Relaxed structures: I4/mmm Sr2ZnN2(001) on R3m MoS2(0001)

3 cells of Sr2ZnN2(001) on 5 of MoS2(0001), with [1-10] along [10-10]; the film is strained by +1.3% and −2.5% in the plane and +0.5% along its normal. The learned potential PET-MAD placed the film on the substrate, for up to three pairs of terminations. DFT then relaxed up to 6 Å on each side of the interface, with the rest of the substrate held and the rest of the film rigid, and the same atoms of each slab alone.

The interface (20 Mo, 24 N, 40 S, 24 Sr and 12 Zn atoms), relaxed in r2SCAN+rVV10:
120
Lattice="0 5.5037 0 -7.9439 -2.7519 0 0 0 61.44" pbc="T T F"
S -6.357 -1.825 6.708
S -4.768 0.927 6.708
S -1.591 0.926 6.708
S -3.18 3.678 6.708
S -0.002 3.678 6.708
Mo -6.358 0.008 8.262
Mo -3.18 0.008 8.262
Mo -0.003 0.009 8.262
Mo -4.769 2.76 8.262
Mo -1.591 2.76 8.262
S -6.357 -1.824 9.816
S -4.768 0.927 9.816
S -1.591 0.928 9.816
S -3.179 3.679 9.816
S -0.002 3.679 9.816
S -6.355 0 12.851
S -3.178 0 12.851
S 0 0 12.851
S -4.766 2.752 12.851
S -1.589 2.752 12.851
Mo -4.766 -0.917 14.405
Mo -6.355 1.835 14.405
Mo -3.178 1.835 14.405
Mo 0 1.835 14.405
Mo -1.589 4.586 14.405
S -6.355 0 15.96
S -3.178 0 15.96
S 0 0 15.96
S -4.766 2.752 15.96
S -1.589 2.752 15.96
S -4.766 -0.917 19.053
S -6.355 1.835 19.053
S -3.178 1.835 19.053
S 0 1.835 19.053
S -1.589 4.586 19.053
Mo -6.355 -1.835 20.608
Mo -4.766 0.917 20.608
Mo -1.589 0.917 20.608
Mo -3.178 3.669 20.608
Mo 0 3.669 20.608
S -4.766 -0.917 22.163
S -6.355 1.835 22.163
S -3.178 1.835 22.163
S 0 1.835 22.163
S -1.589 4.586 22.163
S -6.356 -1.858 25.216
S -4.767 0.896 25.22
S -1.589 0.893 25.216
S -3.18 3.648 25.219
S -0.001 3.642 25.215
Mo -6.356 -0.026 26.768
Mo -3.175 -0.022 26.769
Mo -7.943 2.725 26.768
Mo -4.77 2.733 26.77
Mo -1.59 2.725 26.768
S -6.366 -1.859 28.327
S -4.768 0.892 28.315
S -1.578 0.893 28.324
S -3.176 3.644 28.321
S -0.005 3.646 28.316
Sr -7.752 -0.502 31.177
Sr -2.46 -0.481 31.167
Sr -5.104 2.284 31.161
N -5.105 -0.489 31.601
N -7.754 2.268 31.597
N -2.459 2.264 31.599
Zn -5.103 -0.501 33.402
Zn -7.751 2.248 33.399
Zn -2.457 2.25 33.401
N -5.102 -0.511 35.229
N -7.75 2.238 35.227
N -2.454 2.24 35.228
Sr -7.75 -0.51 35.388
Sr -2.454 -0.51 35.387
Sr -5.102 2.242 35.386
Sr -5.102 -0.511 37.751
Sr -7.75 2.241 37.751
Sr -2.454 2.241 37.751
N -7.749 -0.512 37.958
N -2.454 -0.512 37.958
N -5.101 2.24 37.958
Zn -7.75 -0.511 39.787
Zn -2.454 -0.511 39.787
Zn -5.102 2.24 39.787
N -7.749 -0.51 41.616
N -2.453 -0.51 41.616
N -5.101 2.241 41.616
Sr -5.101 -0.51 41.822
Sr -7.749 2.242 41.822
Sr -2.453 2.242 41.822
Sr -7.75 -0.511 44.177
Sr -2.454 -0.511 44.177
Sr -5.102 2.241 44.177
N -5.101 -0.512 44.384
N -7.749 2.239 44.384
N -2.454 2.24 44.384
Zn -5.102 -0.511 46.213
Zn -7.75 2.241 46.213
Zn -2.454 2.24 46.213
N -5.101 -0.51 48.042
N -7.749 2.241 48.042
N -2.453 2.241 48.042
Sr -7.749 -0.51 48.247
Sr -2.453 -0.51 48.247
Sr -5.101 2.242 48.247
Sr -5.105 -0.511 50.598
Sr -7.753 2.241 50.598
Sr -2.458 2.241 50.598
N -7.752 -0.514 50.786
N -2.456 -0.514 50.786
N -5.104 2.238 50.786
Zn -7.749 -0.51 52.61
Zn -2.453 -0.51 52.61
Zn -5.101 2.242 52.61
N -7.746 -0.508 54.43
N -2.45 -0.508 54.43
N -5.098 2.244 54.43
Sr -5.096 -0.506 54.732
Sr -7.744 2.246 54.732
Sr -2.448 2.246 54.732

The strained slab of I4/mmm Sr2ZnN2(001) alone (24 N, 24 Sr and 12 Zn atoms), relaxed in r2SCAN+rVV10:
60
Lattice="0 5.5037 0 -7.9439 -2.7519 0 0 0 38.4" pbc="T T F"
Sr -7.74 -0.523 7.512
Sr -2.445 -0.523 7.512
Sr -5.093 2.229 7.512
N -5.093 -0.523 7.755
N -7.741 2.228 7.755
N -2.445 2.228 7.755
Zn -5.093 -0.524 9.579
Zn -7.741 2.228 9.579
Zn -2.445 2.228 9.579
N -5.094 -0.526 11.401
N -7.742 2.226 11.401
N -2.446 2.226 11.401
Sr -7.741 -0.525 11.611
Sr -2.445 -0.525 11.611
Sr -5.093 2.227 11.611
Sr -5.093 -0.525 13.95
Sr -7.741 2.227 13.95
Sr -2.445 2.227 13.95
N -7.741 -0.526 14.158
N -2.445 -0.526 14.158
N -5.093 2.226 14.158
Zn -7.742 -0.525 15.986
Zn -2.446 -0.525 15.986
Zn -5.094 2.227 15.986
N -7.74 -0.524 17.815
N -2.444 -0.524 17.815
N -5.092 2.228 17.815
Sr -5.093 -0.524 18.021
Sr -7.74 2.228 18.021
Sr -2.445 2.228 18.021
Sr -7.741 -0.525 20.376
Sr -2.445 -0.525 20.376
Sr -5.093 2.227 20.376
N -5.093 -0.526 20.583
N -7.741 2.226 20.583
N -2.445 2.226 20.583
Zn -5.094 -0.525 22.412
Zn -7.742 2.227 22.412
Zn -2.446 2.227 22.412
N -5.092 -0.524 24.241
N -7.74 2.228 24.241
N -2.444 2.228 24.241
Sr -7.74 -0.524 24.446
Sr -2.445 -0.524 24.446
Sr -5.093 2.228 24.446
Sr -5.097 -0.525 26.797
Sr -7.745 2.227 26.797
Sr -2.449 2.227 26.797
N -7.743 -0.527 26.985
N -2.447 -0.527 26.985
N -5.095 2.225 26.985
Zn -7.74 -0.524 28.809
Zn -2.445 -0.524 28.809
Zn -5.093 2.228 28.809
N -7.737 -0.522 30.629
N -2.442 -0.522 30.629
N -5.09 2.23 30.629
Sr -5.088 -0.52 30.931
Sr -7.736 2.232 30.931
Sr -2.44 2.232 30.931
